Relaxed point defects in Na2FeSO4F3 (P21/m)

Each is one defect in a periodic cell, named by the atoms that it adds and removes. Nearby atoms may have rearranged, and its site needn't be the most stable one. Unless it was free, the lattice is the bulk crystal's, which may come from another functional.

One Fe vacancy (F24Fe7Na16O32S8, net moment 4 μB), relaxed in r2SCAN+U:
87
Lattice="-3.3025 7.3847 -6.4728 -3.3025 -7.3847 -6.4728 -17.9348 0 -12.9102" pbc="T T T"
F -22.398 -1.901 -22.821
S -18.387 -1.834 -20.17
O -19.687 -1.843 -19.515
O -19.693 1.871 -19.504
Na -15.68 0.051 -19.374
O -17.247 1.843 -19.291
O -17.242 -1.812 -19.248
S -18.527 1.865 -18.603
O -18.779 -6.746 -17.688
O -18.424 -4.282 -17.69
O -18.608 0.658 -17.715
O -18.565 3.082 -17.729
F -15.572 -3.554 -17.085
F -15.562 -0.033 -17.144
F -15.545 3.672 -17.132
Na -16.99 5.41 -16.944
F -17.734 -6.85 -16.682
F -19.22 -1.803 -16.655
F -13.421 -1.878 -16.608
Na -16.938 -1.768 -16.615
Fe -13.924 -0.035 -16.136
Fe -13.917 3.67 -16.108
Na -16.664 1.799 -15.899
F -14.39 1.804 -15.617
Na -16.577 -5.068 -15.376
F -17.942 0.043 -15.174
F -17.932 -3.397 -15.107
F -12.302 0.001 -15.128
F -17.965 3.421 -15.103
F -12.336 3.515 -15.066
O -15.024 -0.738 -14.634
O -14.986 4.315 -14.552
O -15.031 6.749 -14.598
O -14.933 -3.16 -14.547
O -9.287 -0.59 -14.49
S -15.026 -1.919 -13.702
S -9.38 -1.827 -13.639
O -10.707 1.81 -13.095
Na -12.207 -3.747 -12.953
O -16.285 -1.921 -12.984
O -10.662 -1.828 -12.958
O -16.281 1.854 -12.983
Na -12.195 -0.056 -12.919
Na -6.631 -0.019 -12.913
O -8.265 1.843 -12.859
Na -12.301 3.67 -12.852
O -13.841 -1.851 -12.836
O -8.22 -1.893 -12.754
O -13.826 1.756 -12.712
S -9.549 1.832 -12.189
S -15.124 1.955 -12.125
O -9.625 0.647 -11.28
O -9.647 3.082 -11.348
O -9.565 -6.78 -11.204
O -9.589 -4.357 -11.219
F -12.147 -0.369 -10.75
F -6.853 0.147 -10.779
F -6.536 3.756 -10.689
F -6.611 -3.626 -10.602
Na -7.763 -1.709 -10.247
F -10.041 -1.899 -10.063
Na -7.833 5.441 -9.827
Fe -4.942 -3.66 -9.662
Fe -10.616 -0.045 -9.702
Fe -10.572 3.646 -9.705
Fe -4.971 3.715 -9.608
F -11.161 1.81 -9.305
Na -7.666 -5.564 -9.096
Na -7.228 1.416 -9.052
F -5.08 1.979 -9.05
F -8.948 3.552 -8.734
F -9.061 0.116 -8.638
O -6.46 -0.807 -8.196
O -6.083 4.386 -8.109
O -6.045 -3.198 -7.983
S -6.135 -1.917 -7.25
O -7.324 1.791 -6.553
O -4.92 -1.688 -6.485
Na -3.389 -3.7 -6.449
O -7.363 -1.91 -6.423
Na -3.354 3.727 -6.372
Na -3.323 0.013 -6.313
O -4.887 1.82 -6.261
S -6.19 1.814 -5.62
F -3.364 -0.094 -4.095
Fe -1.686 0.009 -3.178
F -2.132 1.839 -2.751
